Relaxed surfaces of RuScCsC6N6 (F-43m)

Miller indices refer to the conventional cell with roughly a = 10.7 Å. A slab's termination, or an adsorbate's site, needn't be the most stable one. Unless it was free, the lattice is the bulk crystal's, which may come from another functional.

A (100) slab (12 C, 2 Cs, 12 N, 2 Ru and 2 Sc atoms), relaxed in r2SCAN with the first 5 atoms held:
30
Lattice="7.5714 0 0 0 7.5714 0 0 0 28.083" pbc="T T F"
C 0 0 13.372
N 3.786 3.786 13.544
Cs 0 3.786 14.042
N 0 0 14.539
C 3.786 3.786 14.711
N 0 0 8.12
Cs 3.786 0 9.056
C 0 0 9.285
N 2.259 2.248 11.175
N 5.312 2.248 11.175
N 2.259 5.324 11.175
N 5.312 5.324 11.175
Ru 0 0 11.334
C 1.423 1.43 11.27
C 6.148 1.43 11.27
C 1.423 6.142 11.27
C 6.148 6.142 11.27
Sc 3.786 3.786 11.562
Ru 3.786 3.786 16.635
Sc 0 0 16.67
N 1.506 1.551 16.73
N 6.065 1.551 16.73
C 2.351 2.36 16.713
C 5.22 2.36 16.713
C 2.351 5.212 16.713
C 5.22 5.212 16.713
N 1.506 6.021 16.73
N 6.065 6.021 16.73
C 3.786 3.786 18.694
N 3.786 3.786 19.853

A (110) slab (18 C, 3 Cs, 18 N, 3 Ru and 3 Sc atoms), relaxed in r2SCAN with the first 15 atoms held:
45
Lattice="7.5714 0 0 0 10.7076 0 0 0 28.441" pbc="T T F"
N 2.245 0 12.68
N 5.327 0 12.68
C 2.366 5.354 12.801
C 5.205 5.354 12.801
Sc 3.786 0 14.221
N 3.786 2.179 14.221
C 3.786 3.346 14.221
Ru 3.786 5.354 14.221
C 3.786 7.361 14.221
Cs 0 8.031 14.221
N 3.786 8.528 14.221
C 2.366 5.354 15.64
C 5.205 5.354 15.64
N 2.245 0 15.761
N 5.327 0 15.761
N 2.085 10.666 8.006
N 5.487 10.666 8.006
C 1.345 10.598 8.9
C 6.226 10.598 8.9
Cs 3.786 1.695 9.766
N 0 3.155 10.231
C 0 1.971 10.316
N 0 7.42 10.314
C 0 8.606 10.369
Ru 0 10.622 10.431
Sc 0 5.308 10.612
C 1.422 10.669 11.847
C 6.15 10.669 11.847
N 1.554 5.344 11.96
N 6.017 5.344 11.96
N 1.554 5.344 16.481
N 6.017 5.344 16.481
C 1.422 10.669 16.594
C 6.15 10.669 16.594
Sc 0 5.308 17.829
Ru 0 10.622 18.01
C 0 1.971 18.125
N 0 7.42 18.127
C 0 8.606 18.072
N 0 3.155 18.21
Cs 3.786 1.695 18.675
C 1.345 10.598 19.541
C 6.226 10.598 19.541
N 2.085 10.666 20.435
N 5.487 10.666 20.435

A (100) slab (12 C, 2 Cs, 12 N, 2 Ru and 2 Sc atoms), relaxed in r2SCAN with the first 15 atoms held:
30
Lattice="7.5714 0 0 0 7.5714 0 0 0 25.0799" pbc="T T F"
C 0 0 10.198
N 3.786 3.786 10.369
Cs 0 3.786 10.867
N 0 0 11.365
C 3.786 3.786 11.536
Sc 0 0 13.544
N 1.541 1.541 13.544
N 6.031 1.541 13.544
C 2.366 2.366 13.544
C 5.205 2.366 13.544
Ru 3.786 3.786 13.544
C 2.366 5.205 13.544
C 5.205 5.205 13.544
N 1.541 6.031 13.544
N 6.031 6.031 13.544
N 2.233 2.266 8.106
N 5.338 2.266 8.106
N 2.233 5.305 8.106
N 5.338 5.305 8.106
C 1.424 1.428 8.204
C 6.147 1.428 8.204
C 1.424 6.144 8.204
C 6.147 6.144 8.204
Ru 0 0 8.292
Sc 3.786 3.786 8.37
C 3.786 3.786 15.587
N 0 0 15.675
Cs 3.786 0 16.564
C 0 0 16.848
N 3.786 3.786 16.75

A (410) slab (48 C, 8 Cs, 48 N, 8 Ru and 8 Sc atoms), relaxed in r2SCAN with the first 52 atoms held:
120
Lattice="10.7076 0 0 -5.3538 22.0742 0 0 0 28.0623" pbc="T T F"
N 5.354 2.114 11.798
C 0 10.875 11.919
Cs -2.677 13.634 11.919
C 0 16.393 11.919
N 0 3.08 12.04
C 5.354 3.246 12.081
N 5.354 16.352 12.085
Sc 0 5.194 12.568
N 2.179 5.194 12.568
C 3.346 5.194 12.568
Ru 5.354 5.194 12.568
C 7.361 5.194 12.568
N 8.528 5.194 12.568
C 5.354 7.142 13.055
N 0 7.308 13.097
N 0 16.11 13.051
C 5.354 16.069 13.218
Cs 2.677 18.828 13.218
C 5.354 21.587 13.218
N 5.354 8.274 13.338
C 0 8.44 13.38
N 0 21.546 13.384
C -2.008 10.388 13.867
Ru 0 10.388 13.867
C 2.008 10.388 13.867
N 3.175 10.388 13.867
Sc 5.354 10.388 13.867
N 7.533 10.388 13.867
N 5.354 21.304 14.35
C 0 12.336 14.354
N 5.354 12.502 14.395
Cs 2.677 1.948 14.516
C 5.354 4.707 14.516
C 0 21.263 14.516
N 0 13.468 14.637
N 0 4.665 14.682
C 5.354 13.634 14.678
C -3.346 15.582 15.165
N -2.179 15.582 15.165
Sc 0 15.582 15.165
N 2.179 15.582 15.165
C 3.346 15.582 15.165
Ru 5.354 15.582 15.165
N 5.354 4.424 15.648
C 5.354 17.53 15.652
N 0 17.696 15.694
C 0 4.382 15.815
Cs 8.031 7.142 15.815
C 0 9.901 15.815
N 5.354 18.662 15.935
N 5.354 9.859 15.981
C 0 18.828 15.977
N 10.121 1.332 8.424
N 5.607 15.352 8.825
Cs 8.449 4.035 9.003
C 6.323 14.45 9.07
C 10.413 0.76 9.393
N 5.702 5.692 9.422
C 0.307 6.344 9.49
N 3.189 16.951 10.038
C 2.026 16.925 10.055
C -1.984 17.047 10.118
Ru 0.015 16.972 10.125
Sc 5.383 16.984 10.099
N -3.143 17.139 10.147
N 5.257 19.091 10.25
N 0.062 5.796 10.496
Cs 2.419 8.864 10.455
C 5.485 5.591 10.56
C 0.018 18.795 10.588
C 5.284 20.196 10.639
C 4.989 10.996 10.682
N 0.007 11.203 10.801
N 0.015 19.944 10.808
C 1.971 0.039 11.184
N 3.144 0.059 11.161
N 2.109 22.065 11.186
C 8.631 0.001 11.274
Ru 10.648 0.009 11.302
Sc 5.306 0.01 11.409
C -0.035 1.941 11.803
N 5.341 10.95 11.8
Sc 5.309 20.769 16.312
Ru -0.044 20.777 16.449
C -2.064 20.755 16.479
N -3.232 20.73 16.572
C 1.981 20.746 16.556
N 3.153 20.703 16.576
C 5.3 0.617 17.033
N 0.016 0.758 17.03
N -0.02 9.611 16.955
C 5.376 9.449 17.074
C 0.008 1.91 17.214
C 5.396 15.115 17.158
N -0.021 15.112 17.281
N 5.289 1.743 17.361
Sc 5.358 3.849 17.595
Ru 0.001 3.878 17.643
C 8.695 3.845 17.719
C 2.017 3.878 17.726
N 7.53 3.841 17.806
N 3.182 3.857 17.805
Cs 2.654 13.218 17.765
C -0.025 5.779 18.268
N 5.43 5.908 18.343
N 5.419 14.873 18.297
C -0.146 14.962 18.437
Cs -2.493 17.221 18.418
C -0.269 20.103 18.383
C 5.418 7.066 18.512
N -0.062 6.869 18.683
N 2.236 8.782 18.928
C 3.397 8.843 18.908
Ru 5.399 8.899 18.885
Sc 0.062 9.014 18.905
C 7.411 8.967 18.994
N -2.134 8.965 19.064
N -0.571 19.588 19.381
N 0.311 10.62 20.216
C 1.013 11.563 20.237

A (210) slab (30 C, 5 Cs, 30 N, 5 Ru and 5 Sc atoms), relaxed in r2SCAN with the first 44 atoms held:
75
Lattice="10.7076 0 0 -5.3538 11.9714 0 0 0 31.6361" pbc="T T F"
N 0 2.839 12.449
C 5.354 2.993 12.526
C 5.354 11.074 12.825
N 0 10.997 12.979
Sc 0 4.789 13.424
N 2.179 4.789 13.424
C 3.346 4.789 13.424
Ru 5.354 4.789 13.424
C 7.361 4.789 13.424
N 8.528 4.789 13.424
N 5.354 10.552 13.869
C 0 10.475 14.022
C 5.354 6.584 14.322
N 0 6.738 14.398
Cs 2.677 1.197 14.621
N 5.354 7.628 14.843
C 0 7.781 14.92
C 5.354 3.891 15.219
N 0 3.814 15.373
N -3.175 9.577 15.818
C -2.008 9.577 15.818
Ru 0 9.577 15.818
C 2.008 9.577 15.818
N 3.175 9.577 15.818
Sc 5.354 9.577 15.818
N 5.354 3.369 16.263
C 0 3.292 16.417
C 0 11.373 16.716
N 5.354 11.526 16.793
Cs -2.677 5.986 17.015
N 5.354 0.445 17.238
C 0 0.599 17.314
C 0 8.679 17.614
N 5.354 8.603 17.767
Ru 0 2.394 18.212
C 2.008 2.394 18.212
N 3.175 2.394 18.212
Sc 5.354 2.394 18.212
N 7.533 2.394 18.212
C 8.7 2.394 18.212
N 0 8.157 18.658
C 5.354 8.081 18.811
C 0 4.19 19.11
N 5.354 4.343 19.187
Cs 5.297 6.934 7.722
N 0.085 1.639 8.244
C 0.066 1.037 9.237
N 5.433 9.358 9.227
C 5.413 10.279 9.936
N 5.336 5.904 10.433
N 2.169 11.918 10.833
N -2.092 11.925 10.897
C 3.35 11.961 10.92
Ru 0.037 0.036 11.036
C -3.275 11.965 10.962
Sc 5.41 0.086 11.201
C 5.347 5.589 11.549
C 0.009 1.786 11.928
N 5.335 1.939 12.015
N -0.014 5.21 19.693
C 5.325 5.406 19.682
Cs 3.704 10.937 19.776
C 0.152 1.662 20.121
Sc -0.058 7.118 20.395
Ru 5.295 7.135 20.609
C 3.258 7.19 20.683
C 7.333 7.174 20.719
N -2.192 7.211 20.755
N 2.081 7.225 20.811
N 0.357 1.419 21.242
C 5.237 8.874 21.702
Cs 2.623 3.576 21.937
C 5.121 6.008 22.313
N 5.099 9.878 22.274
N 4.874 5.233 23.147
